Relaxed structures from a DFT study of B substituting for Si at the (011) twin boundary in C54 TiSi2

They can include metastable forms and reference structures, such as a clean host or a free molecule. Learned potentials proposed many of the starting structures, and made any amorphous part.

A slab (1 B, 127 Si and 64 Ti atoms), relaxed in r2SCAN with the first 40 atoms held:
192
Lattice="9.5577 5.9227 0 -9.5577 5.9227 0 0 0 36.36" pbc="T T F"
Si 0.636 0.672 14.702
Si -5.349 3.63 14.705
Si -0.57 3.63 14.705
Si 4.209 3.63 14.705
Si -4.143 6.595 14.702
Si 0.636 6.595 14.702
Si 5.415 6.595 14.702
Si -0.57 9.553 14.705
Si -2.964 2.669 15.547
Si 1.815 2.669 15.547
Si -6.527 5.633 15.548
Si -1.748 5.633 15.548
Si 3.031 5.633 15.548
Si 7.81 5.633 15.548
Si -2.964 8.592 15.547
Si 1.815 8.592 15.547
Ti -0.604 1.732 16.701
Ti -4.108 4.691 16.7
Ti 0.671 4.692 16.7
Ti 5.45 4.691 16.7
Ti -5.383 7.656 16.701
Ti -0.604 7.655 16.701
Ti 4.175 7.655 16.701
Ti 0.671 10.614 16.7
Si -2.963 2.673 17.856
Si 1.816 2.673 17.856
Si -6.526 5.635 17.856
Si -1.747 5.635 17.856
Si 3.032 5.635 17.856
Si 7.811 5.635 17.856
Si -2.963 8.596 17.856
Si 1.816 8.596 17.856
Si 0.637 0.671 18.694
Si -5.348 3.632 18.695
Si -0.569 3.632 18.695
Si 4.21 3.632 18.695
Si -4.142 6.594 18.694
Si 0.637 6.594 18.694
Si 5.416 6.594 18.694
Si -0.569 9.555 18.695
Si -0.213 3.077 6.498
Si 4.565 3.078 6.498
Si -0.214 9 6.498
Si 4.565 9.001 6.498
Si -5.43 5.34 6.906
Si -0.651 5.34 6.906
Si 4.128 5.34 6.906
Si -0.651 11.263 6.906
Ti -2.951 4.286 7.747
Ti 1.828 4.286 7.746
Ti 6.607 4.286 7.747
Ti 1.828 10.209 7.746
Ti -1.768 1.413 7.801
Ti -6.547 7.336 7.801
Ti -1.768 7.336 7.801
Ti 3.011 7.336 7.801
Si -8.89 6.335 8.734
Si -4.111 6.335 8.734
Si 0.668 6.335 8.734
Si 5.447 6.335 8.734
Si -5.333 3.397 8.818
Si -0.554 3.397 8.818
Si 4.225 3.397 8.818
Si -0.554 9.319 8.818
Si -2.967 2.441 9.727
Si 1.812 2.441 9.727
Si -6.502 5.354 9.726
Si -1.723 5.354 9.725
Si 3.056 5.354 9.726
Si 7.834 5.354 9.726
Si -2.967 8.363 9.727
Si 1.812 8.363 9.727
Ti -0.564 1.477 10.703
Ti -4.131 4.471 10.728
Ti 0.647 4.471 10.728
Ti 5.426 4.471 10.728
Ti -5.343 7.4 10.703
Ti -0.564 7.4 10.703
Ti 4.214 7.4 10.703
Ti 0.648 10.394 10.728
Si -1.753 3.527 11.686
Si 3.026 3.527 11.686
Si -7.726 6.507 11.668
Si -2.948 6.507 11.668
Si 1.831 6.507 11.668
Si 6.61 6.507 11.668
Si -1.753 9.45 11.686
Si 3.026 9.45 11.686
Si 0.621 2.518 12.719
Si -5.333 5.48 12.723
Si -0.554 5.48 12.723
Si 4.224 5.48 12.723
Si -4.157 8.44 12.719
Si 0.621 8.44 12.719
Si 5.4 8.44 12.719
Si -0.554 11.403 12.723
Ti -1.749 1.593 13.67
Ti -2.965 4.554 13.672
Ti 1.814 4.554 13.672
Ti 6.593 4.553 13.672
Ti -6.528 7.516 13.67
Ti -1.749 7.516 13.671
Ti 3.03 7.516 13.67
Ti 1.814 10.476 13.672
Ti -1.744 1.595 19.728
Ti -2.967 4.557 19.727
Ti 1.813 4.557 19.727
Ti 6.591 4.556 19.727
Ti -6.523 7.518 19.73
Ti -1.745 7.517 19.729
Ti 3.034 7.517 19.729
Ti 1.812 10.479 19.728
Si 0.624 2.53 20.682
Si -5.334 5.486 20.681
Si -0.556 5.487 20.681
Si 4.223 5.488 20.682
Si -4.155 8.451 20.684
Si 0.621 8.451 20.684
Si 5.402 8.452 20.682
Si -0.556 11.411 20.683
Si -1.755 3.541 21.723
Si 3.023 3.542 21.726
Si -7.736 6.497 21.723
Si -2.959 6.495 21.723
Si 1.819 6.499 21.722
Si 6.599 6.499 21.719
Si -1.756 9.462 21.723
Si 3.021 9.463 21.727
Ti -0.56 1.499 22.676
Ti -4.153 4.451 22.678
Ti 0.626 4.461 22.682
Ti 5.405 4.464 22.681
Ti -5.342 7.42 22.679
Ti -0.563 7.421 22.682
Ti 4.217 7.424 22.68
Ti 0.629 10.381 22.681
Si -2.952 2.415 23.629
Si 1.825 2.423 23.634
Si -6.538 5.375 23.641
Si -1.758 5.376 23.638
Si 3.013 5.391 23.643
Si 7.8 5.388 23.634
Si -2.955 8.343 23.627
Si 1.824 8.341 23.642
Si 0.637 0.454 24.662
Si -5.336 3.428 24.686
Si -0.555 3.429 24.678
Si 4.208 3.454 24.677
Si -4.149 6.364 24.658
Si 0.629 6.377 24.673
Si 5.405 6.387 24.675
Si -0.556 9.368 24.688
Ti -1.748 1.414 25.635
Ti 6.603 4.347 25.638
Ti -6.513 7.331 25.623
Ti -1.737 7.33 25.62
Ti -2.957 4.33 25.651
Ti 1.828 4.34 25.664
Ti 3.029 7.332 25.654
Ti 1.822 10.258 25.661
Si 0.667 2.291 26.621
Si -5.35 5.308 26.638
Si -0.575 5.299 26.65
Si 4.21 5.296 26.648
Si -4.107 8.209 26.568
Si -0.569 11.244 26.618
Si 0.648 8.22 26.654
Si 5.434 8.22 26.658
Si -2.929 6.21 27.504
Si 6.606 6.247 27.533
Si -7.722 6.265 27.545
Si -1.736 3.273 27.633
Si 3.073 3.284 27.632
Si 1.818 6.252 27.555
Si -1.743 9.209 27.627
Si 3.049 9.21 27.656
Ti 0.644 4.223 28.541
Ti 5.479 4.169 28.528
Ti -0.57 1.251 28.598
Ti -4.159 4.313 28.592
Ti -5.271 7.179 28.604
Ti -0.652 7.152 28.616
Ti 4.195 7.155 28.626
Ti 0.592 10.217 28.559
B -3.1 8.05 28.763
Si 1.663 8.197 29.444
Si 1.791 2.22 29.456
Si -3.068 2.305 29.501
Si -7.254 5.862 29.827
Si -2.923 6.345 29.843
Si 2.098 5.954 29.881
Si 6.88 5.965 29.853

A slab (1 B, 127 Si and 64 Ti atoms), relaxed in r2SCAN with the first 40 atoms held:
192
Lattice="9.5577 5.9227 0 -9.5577 5.9227 0 0 0 36.36" pbc="T T F"
Si 0.636 0.672 14.702
Si -5.349 3.63 14.705
Si -0.57 3.63 14.705
Si 4.209 3.63 14.705
Si -4.143 6.595 14.702
Si 0.636 6.595 14.702
Si 5.415 6.595 14.702
Si -0.57 9.553 14.705
Si -2.964 2.669 15.547
Si 1.815 2.669 15.547
Si -6.527 5.633 15.548
Si -1.748 5.633 15.548
Si 3.031 5.633 15.548
Si 7.81 5.633 15.548
Si -2.964 8.592 15.547
Si 1.815 8.592 15.547
Ti -0.604 1.732 16.701
Ti -4.108 4.691 16.7
Ti 0.671 4.692 16.7
Ti 5.45 4.691 16.7
Ti -5.383 7.656 16.701
Ti -0.604 7.655 16.701
Ti 4.175 7.655 16.701
Ti 0.671 10.614 16.7
Si -2.963 2.673 17.856
Si 1.816 2.673 17.856
Si -6.526 5.635 17.856
Si -1.747 5.635 17.856
Si 3.032 5.635 17.856
Si 7.811 5.635 17.856
Si -2.963 8.596 17.856
Si 1.816 8.596 17.856
Si 0.637 0.671 18.694
Si -5.348 3.632 18.695
Si -0.569 3.632 18.695
Si 4.21 3.632 18.695
Si -4.142 6.594 18.694
Si 0.637 6.594 18.694
Si 5.416 6.594 18.694
Si -0.569 9.555 18.695
Si 4.697 2.963 6.529
Si -0.225 3.148 6.499
Si 0.63 7.754 6.645
Si 4.9 8.756 6.589
Si -0.493 5.49 6.803
Si -0.661 11.28 6.794
Si -5.406 5.152 6.907
Si 4.156 5.244 6.952
B -0.596 9.308 6.968
Ti -1.789 1.439 7.742
Ti -2.887 4.322 7.722
Ti 1.8 4.306 7.738
Ti 2.987 7.334 7.739
Ti 1.68 10.165 7.744
Ti 6.649 4.274 7.766
Ti -6.541 7.26 7.769
Ti -1.737 7.411 7.793
Si 0.624 0.401 8.716
Si -4.124 6.337 8.675
Si 0.658 6.376 8.736
Si 5.459 6.353 8.701
Si -5.351 3.386 8.79
Si -0.547 3.394 8.821
Si 4.202 3.373 8.806
Si -0.627 9.329 8.971
Si 1.824 2.414 9.698
Si -2.966 2.461 9.71
Si -6.527 5.348 9.693
Si -1.727 5.371 9.734
Si 3.049 5.365 9.709
Si 7.806 5.409 9.741
Si -2.997 8.343 9.758
Si 1.83 8.349 9.769
Ti -0.563 1.501 10.699
Ti -4.142 4.471 10.718
Ti 0.654 4.453 10.732
Ti 5.415 4.478 10.727
Ti -5.343 7.382 10.684
Ti -0.566 7.397 10.741
Ti 4.218 7.397 10.702
Ti 0.658 10.401 10.744
Si -1.763 3.533 11.68
Si 3.029 3.517 11.676
Si -7.722 6.513 11.664
Si -2.953 6.5 11.667
Si 1.834 6.495 11.677
Si 6.605 6.509 11.677
Si -1.764 9.45 11.689
Si 3.034 9.446 11.694
Si 0.624 2.511 12.724
Si -5.335 5.48 12.718
Si -0.554 5.473 12.727
Si 4.221 5.474 12.724
Si -4.164 8.438 12.716
Si 0.631 8.44 12.726
Si 5.399 8.444 12.715
Si -0.558 11.409 12.723
Ti -1.748 1.594 13.671
Ti 1.815 4.55 13.668
Ti -2.967 4.553 13.673
Ti 6.589 4.554 13.674
Ti -6.527 7.516 13.67
Ti -1.747 7.515 13.665
Ti 3.034 7.513 13.675
Ti 1.814 10.477 13.672
Ti -1.744 1.594 19.729
Ti -2.966 4.557 19.728
Ti 1.813 4.554 19.729
Ti 6.592 4.556 19.727
Ti -6.524 7.519 19.727
Ti -1.744 7.516 19.729
Ti 3.034 7.519 19.727
Ti 1.814 10.478 19.727
Si 0.624 2.526 20.686
Si -5.333 5.492 20.683
Si -0.556 5.486 20.683
Si 4.224 5.489 20.682
Si -4.156 8.45 20.682
Si 0.625 8.451 20.683
Si 5.402 8.452 20.681
Si -0.555 11.41 20.685
Si -1.757 3.54 21.726
Si 3.026 3.536 21.725
Si -7.732 6.5 21.724
Si -2.954 6.501 21.727
Si 1.823 6.498 21.719
Si 6.6 6.501 21.726
Si -1.756 9.458 21.724
Si 3.027 9.464 21.721
Ti -0.564 1.498 22.684
Ti -4.147 4.461 22.678
Ti 0.629 4.461 22.681
Ti 5.409 4.455 22.68
Ti -5.334 7.419 22.686
Ti -0.561 7.416 22.675
Ti 4.219 7.42 22.677
Ti 0.631 10.385 22.682
Si -2.956 2.427 23.641
Si 1.825 2.421 23.639
Si -6.53 5.386 23.637
Si 3.022 5.381 23.633
Si 7.799 5.372 23.635
Si -2.95 8.337 23.642
Si 1.823 8.342 23.627
Si -1.76 5.385 23.654
Si 0.623 0.457 24.673
Si -5.327 3.441 24.678
Si -0.562 3.426 24.678
Si 4.224 3.432 24.686
Si -4.145 6.382 24.688
Si 0.629 6.383 24.673
Si 5.41 6.364 24.661
Si -0.567 9.337 24.672
Ti -1.75 1.398 25.618
Ti 1.822 4.341 25.63
Ti -6.523 7.331 25.648
Ti 3.033 7.342 25.624
Ti 1.816 10.259 25.62
Ti 6.598 4.334 25.657
Ti -2.947 4.361 25.686
Ti -1.762 7.32 25.667
Si 0.64 2.33 26.646
Si -5.353 5.281 26.642
Si -0.575 5.283 26.594
Si 4.19 5.295 26.635
Si 0.638 8.249 26.65
Si 5.42 8.259 26.605
Si -0.602 11.183 26.592
Si -4.12 8.242 26.692
Si -7.767 6.235 27.503
Si 6.579 6.244 27.54
Si 1.825 6.265 27.503
Si 3.028 3.3 27.616
Si 3.009 9.235 27.61
Si -2.959 6.325 27.733
Si -1.77 9.201 27.721
Si -1.734 3.311 27.783
Ti -5.468 7.161 28.523
Ti 4.159 7.216 28.54
Ti -0.52 1.191 28.62
Ti -4.13 4.195 28.586
Ti 0.574 4.334 28.606
Ti 5.418 4.29 28.569
Ti -0.485 7.098 28.616
Ti 0.526 10.241 28.604
Si -2.959 1.86 29.444
Si 1.739 2.331 29.476
Si -1.886 5.041 29.5
Si 1.728 8.293 29.494
Si 7.51 5.316 29.583
Si -7.398 5.976 29.823
Si 2.172 6.033 29.833

A slab (128 Si and 64 Ti atoms), relaxed in r2SCAN with the first 40 atoms held:
192
Lattice="9.5577 5.9227 0 -9.5577 5.9227 0 0 0 36.36" pbc="T T F"
Si 0.636 0.672 14.702
Si -5.349 3.63 14.705
Si -0.57 3.63 14.705
Si 4.209 3.63 14.705
Si -4.143 6.595 14.702
Si 0.636 6.595 14.702
Si 5.415 6.595 14.702
Si -0.57 9.553 14.705
Si -2.964 2.669 15.547
Si 1.815 2.669 15.547
Si -6.527 5.633 15.548
Si -1.748 5.633 15.548
Si 3.031 5.633 15.548
Si 7.81 5.633 15.548
Si -2.964 8.592 15.547
Si 1.815 8.592 15.547
Ti -0.604 1.732 16.701
Ti -4.108 4.691 16.7
Ti 0.671 4.692 16.7
Ti 5.45 4.691 16.7
Ti -5.383 7.656 16.701
Ti -0.604 7.655 16.701
Ti 4.175 7.655 16.701
Ti 0.671 10.614 16.7
Si -2.963 2.673 17.856
Si 1.816 2.673 17.856
Si -6.526 5.635 17.856
Si -1.747 5.635 17.856
Si 3.032 5.635 17.856
Si 7.811 5.635 17.856
Si -2.963 8.596 17.856
Si 1.816 8.596 17.856
Si 0.637 0.671 18.694
Si -5.348 3.632 18.695
Si -0.569 3.632 18.695
Si 4.21 3.632 18.695
Si -4.142 6.594 18.694
Si 0.637 6.594 18.694
Si 5.416 6.594 18.694
Si -0.569 9.555 18.695
Si -5.002 3.158 6.517
Si 4.552 3.162 6.516
Si 0.416 2.343 6.816
Si 0.416 8.265 6.816
Si -0.556 4.918 6.91
Si -5.44 5.416 6.884
Si 4.117 5.419 6.882
Si -0.556 10.844 6.911
Ti 1.873 4.265 7.727
Ti 1.871 10.188 7.728
Ti -1.737 1.321 7.771
Ti -3.001 4.368 7.8
Ti 6.557 4.369 7.8
Ti -1.735 7.241 7.772
Ti -6.611 7.4 7.75
Ti 2.947 7.4 7.751
Si 0.644 0.442 8.584
Si 0.645 6.364 8.584
Si -5.347 3.405 8.84
Si -0.597 3.37 8.774
Si 4.211 3.405 8.84
Si -4.148 6.372 8.751
Si 5.408 6.371 8.751
Si -0.597 9.293 8.773
Si -2.969 2.432 9.7
Si -6.523 5.392 9.711
Si 3.035 5.391 9.711
Si -2.968 8.355 9.698
Si 1.811 2.427 9.765
Si -1.75 5.38 9.754
Si 7.808 5.382 9.752
Si 1.811 8.35 9.765
Ti -0.557 1.473 10.696
Ti -4.136 4.47 10.73
Ti 0.634 4.466 10.724
Ti 5.422 4.47 10.729
Ti -5.349 7.411 10.726
Ti -0.557 7.395 10.695
Ti 4.209 7.411 10.726
Ti 0.634 10.389 10.723
Si -1.757 3.505 11.685
Si 3.017 3.534 11.684
Si -7.733 6.497 11.674
Si -2.947 6.506 11.674
Si 1.825 6.497 11.673
Si 6.61 6.506 11.674
Si -1.757 9.428 11.684
Si 3.017 9.457 11.684
Si 0.62 2.517 12.714
Si -5.335 5.482 12.725
Si -0.559 5.474 12.722
Si 4.223 5.482 12.725
Si -4.154 8.442 12.723
Si 0.62 8.44 12.714
Si 5.404 8.442 12.723
Si -0.558 11.397 12.722
Ti -1.745 1.589 13.674
Ti -2.964 4.553 13.669
Ti 1.811 4.555 13.671
Ti 6.594 4.553 13.669
Ti -6.525 7.518 13.668
Ti -1.746 7.512 13.674
Ti 3.033 7.518 13.668
Ti 1.811 10.477 13.671
Ti -1.744 1.594 19.729
Ti -2.966 4.556 19.727
Ti 1.813 4.555 19.729
Ti 6.592 4.556 19.727
Ti -6.524 7.518 19.727
Ti -1.744 7.516 19.729
Ti 3.034 7.518 19.727
Ti 1.813 10.478 19.729
Si 0.623 2.528 20.686
Si -5.334 5.49 20.682
Si -0.556 5.487 20.684
Si 4.224 5.49 20.682
Si -4.156 8.451 20.683
Si 0.623 8.451 20.686
Si 5.402 8.451 20.683
Si -0.556 11.41 20.684
Si -1.758 3.538 21.725
Si 3.024 3.54 21.724
Si -7.735 6.5 21.722
Si -2.957 6.498 21.724
Si 1.823 6.5 21.722
Si 6.6 6.498 21.724
Si -1.759 9.461 21.725
Si 3.025 9.463 21.724
Ti -0.565 1.498 22.681
Ti -4.15 4.456 22.678
Ti 0.63 4.462 22.683
Ti 5.408 4.456 22.678
Ti -5.339 7.419 22.682
Ti -0.565 7.421 22.681
Ti 4.218 7.419 22.682
Ti 0.63 10.385 22.683
Si -2.957 2.416 23.637
Si 1.824 2.423 23.634
Si -6.535 5.382 23.635
Si -1.76 5.38 23.644
Si 3.023 5.382 23.635
Si 7.798 5.38 23.644
Si -2.957 8.339 23.638
Si 1.824 8.346 23.634
Si 0.626 0.463 24.671
Si -5.335 3.436 24.68
Si -0.563 3.426 24.68
Si 4.223 3.436 24.68
Si -4.149 6.356 24.67
Si 0.626 6.386 24.67
Si 5.409 6.356 24.67
Si -0.562 9.349 24.681
Ti -1.756 1.403 25.636
Ti 1.82 4.349 25.634
Ti -6.525 7.331 25.631
Ti -1.755 7.325 25.636
Ti 3.033 7.331 25.631
Ti 1.82 10.272 25.633
Ti -2.946 4.334 25.663
Ti 6.612 4.334 25.664
Si -0.576 5.289 26.596
Si -4.14 8.244 26.608
Si 5.418 8.245 26.608
Si 0.646 8.253 26.65
Si -0.576 11.212 26.596
Si 0.646 2.331 26.65
Si -5.356 5.295 26.661
Si 4.203 5.295 26.662
Si -7.736 6.266 27.519
Si 1.823 6.266 27.52
Si 3.021 3.311 27.609
Si -2.987 6.232 27.583
Si 6.571 6.233 27.587
Si 3.021 9.233 27.608
Si -1.745 3.304 27.776
Si -1.744 9.226 27.777
Ti -0.52 1.203 28.632
Ti -4.126 4.182 28.59
Ti 5.433 4.179 28.591
Ti 0.557 4.337 28.608
Ti -0.518 7.125 28.631
Ti -5.391 7.229 28.559
Ti 4.168 7.23 28.56
Ti 0.557 10.259 28.608
Si -2.945 1.859 29.449
Si 1.728 2.352 29.474
Si -1.977 5.207 29.544
Si 7.584 5.2 29.542
Si -2.945 7.775 29.45
Si 1.729 8.275 29.474
Si -7.388 6.017 29.842
Si 2.169 6.018 29.843

A slab (1 B, 127 Si and 64 Ti atoms), relaxed in r2SCAN with the first 40 atoms held:
192
Lattice="9.5577 5.9227 0 -9.5577 5.9227 0 0 0 36.36" pbc="T T F"
Si 0.636 0.672 14.702
Si -5.349 3.63 14.705
Si -0.57 3.63 14.705
Si 4.209 3.63 14.705
Si -4.143 6.595 14.702
Si 0.636 6.595 14.702
Si 5.415 6.595 14.702
Si -0.57 9.553 14.705
Si -2.964 2.669 15.547
Si 1.815 2.669 15.547
Si -6.527 5.633 15.548
Si -1.748 5.633 15.548
Si 3.031 5.633 15.548
Si 7.81 5.633 15.548
Si -2.964 8.592 15.547
Si 1.815 8.592 15.547
Ti -0.604 1.732 16.701
Ti -4.108 4.691 16.7
Ti 0.671 4.692 16.7
Ti 5.45 4.691 16.7
Ti -5.383 7.656 16.701
Ti -0.604 7.655 16.701
Ti 4.175 7.655 16.701
Ti 0.671 10.614 16.7
Si -2.963 2.673 17.856
Si 1.816 2.673 17.856
Si -6.526 5.635 17.856
Si -1.747 5.635 17.856
Si 3.032 5.635 17.856
Si 7.811 5.635 17.856
Si -2.963 8.596 17.856
Si 1.816 8.596 17.856
Si 0.637 0.671 18.694
Si -5.348 3.632 18.695
Si -0.569 3.632 18.695
Si 4.21 3.632 18.695
Si -4.142 6.594 18.694
Si 0.637 6.594 18.694
Si 5.416 6.594 18.694
Si -0.569 9.555 18.695
Si -0.214 3.078 6.499
Si 4.566 3.077 6.499
Si -0.214 9 6.499
Si 4.566 8.999 6.499
Si -5.43 5.339 6.906
Si -0.651 5.34 6.906
Si 4.128 5.34 6.906
Si -0.651 11.263 6.906
Ti -2.951 4.286 7.747
Ti 1.828 4.286 7.747
Ti 6.607 4.286 7.747
Ti 1.828 10.209 7.747
Ti -1.768 1.413 7.801
Ti -6.547 7.336 7.801
Ti -1.768 7.336 7.801
Ti 3.011 7.336 7.801
Si -8.89 6.335 8.734
Si -4.111 6.335 8.734
Si 0.668 6.335 8.734
Si 5.447 6.335 8.734
Si -5.333 3.397 8.818
Si -0.554 3.397 8.818
Si 4.225 3.397 8.818
Si -0.554 9.319 8.818
Si -2.967 2.441 9.728
Si 1.812 2.441 9.727
Si -6.502 5.354 9.726
Si -1.723 5.354 9.726
Si 3.056 5.354 9.725
Si 7.834 5.354 9.726
Si -2.967 8.363 9.727
Si 1.812 8.363 9.727
Ti -0.564 1.477 10.704
Ti -4.131 4.471 10.728
Ti 0.648 4.471 10.728
Ti 5.426 4.471 10.728
Ti -5.343 7.4 10.703
Ti -0.564 7.4 10.704
Ti 4.214 7.4 10.704
Ti 0.648 10.394 10.728
Si -1.753 3.527 11.686
Si 3.026 3.527 11.686
Si -7.727 6.507 11.669
Si -2.948 6.507 11.669
Si 1.831 6.507 11.669
Si 6.61 6.507 11.669
Si -1.753 9.45 11.686
Si 3.026 9.45 11.686
Si 0.621 2.518 12.719
Si -5.333 5.48 12.723
Si -0.554 5.481 12.723
Si 4.224 5.48 12.723
Si -4.157 8.44 12.718
Si 0.621 8.44 12.719
Si 5.4 8.44 12.719
Si -0.554 11.403 12.723
Ti -1.749 1.593 13.671
Ti -2.965 4.554 13.672
Ti 1.814 4.553 13.672
Ti 6.593 4.554 13.672
Ti -6.528 7.516 13.67
Ti -1.749 7.516 13.67
Ti 3.03 7.516 13.671
Ti 1.814 10.476 13.672
Ti -1.744 1.595 19.73
Ti -2.966 4.557 19.728
Ti 1.812 4.557 19.726
Ti 6.591 4.555 19.727
Ti -6.524 7.518 19.729
Ti -1.745 7.518 19.73
Ti 3.034 7.518 19.729
Ti 1.812 10.478 19.727
Si 0.624 2.53 20.683
Si -5.334 5.488 20.682
Si -0.555 5.488 20.682
Si 4.222 5.488 20.68
Si -4.156 8.451 20.683
Si 0.623 8.45 20.682
Si 5.402 8.453 20.683
Si -0.555 11.409 20.68
Si -1.757 3.543 21.727
Si 3.022 3.542 21.723
Si -7.739 6.495 21.72
Si -2.956 6.497 21.724
Si 1.821 6.497 21.72
Si 6.599 6.496 21.721
Si -1.757 9.462 21.727
Si 3.023 9.462 21.725
Ti -0.566 1.496 22.675
Ti -4.154 4.461 22.683
Ti 0.624 4.464 22.684
Ti 5.406 4.459 22.678
Ti -5.342 7.423 22.681
Ti -0.562 7.419 22.68
Ti 4.217 7.417 22.676
Ti 0.625 10.38 22.679
Si -2.958 2.419 23.63
Si 1.82 2.429 23.631
Si -6.537 5.38 23.634
Si -1.762 5.389 23.645
Si 3.023 5.383 23.635
Si 7.795 5.375 23.637
Si -2.953 8.344 23.641
Si 1.823 8.344 23.635
Si 0.628 0.455 24.661
Si -5.334 3.432 24.685
Si -0.558 3.436 24.683
Si 4.231 3.446 24.689
Si -4.142 6.383 24.67
Si 0.629 6.387 24.678
Si 5.417 6.376 24.67
Si -0.555 9.36 24.692
Ti -1.745 1.406 25.618
Ti 1.828 4.351 25.65
Ti -6.514 7.338 25.609
Ti -1.746 7.338 25.648
Ti 3.035 7.327 25.624
Ti 1.825 10.262 25.649
Ti -2.954 4.343 25.66
Ti 6.611 4.333 25.669
Si 0.644 2.303 26.583
Si -5.357 5.305 26.638
Si 4.203 5.303 26.637
Si 5.446 8.205 26.623
Si -0.583 11.219 26.631
Si -0.573 5.311 26.661
Si -4.123 8.216 26.661
Si 0.662 8.22 26.65
Si -7.692 6.274 27.466
Si -2.943 6.257 27.549
Si 1.841 6.271 27.546
Si 6.629 6.26 27.545
Si 3.044 3.245 27.613
Si -1.707 3.278 27.619
Si 3.069 9.181 27.607
Si -1.715 9.207 27.663
Ti -4.139 4.247 28.526
Ti 0.678 4.235 28.547
Ti -0.497 1.255 28.628
Ti 5.384 4.279 28.56
Ti -5.393 7.127 28.631
Ti -0.558 7.151 28.646
Ti 4.23 7.154 28.619
Ti 0.703 10.275 28.567
B -8.047 6.242 29.407
Si -3.033 2.29 29.473
Si -3.109 8.194 29.455
Si 1.746 8.24 29.497
Si 1.786 2.237 29.593
Si -2.69 5.952 29.881
Si 2.103 5.987 29.875
Si 6.906 5.969 29.87
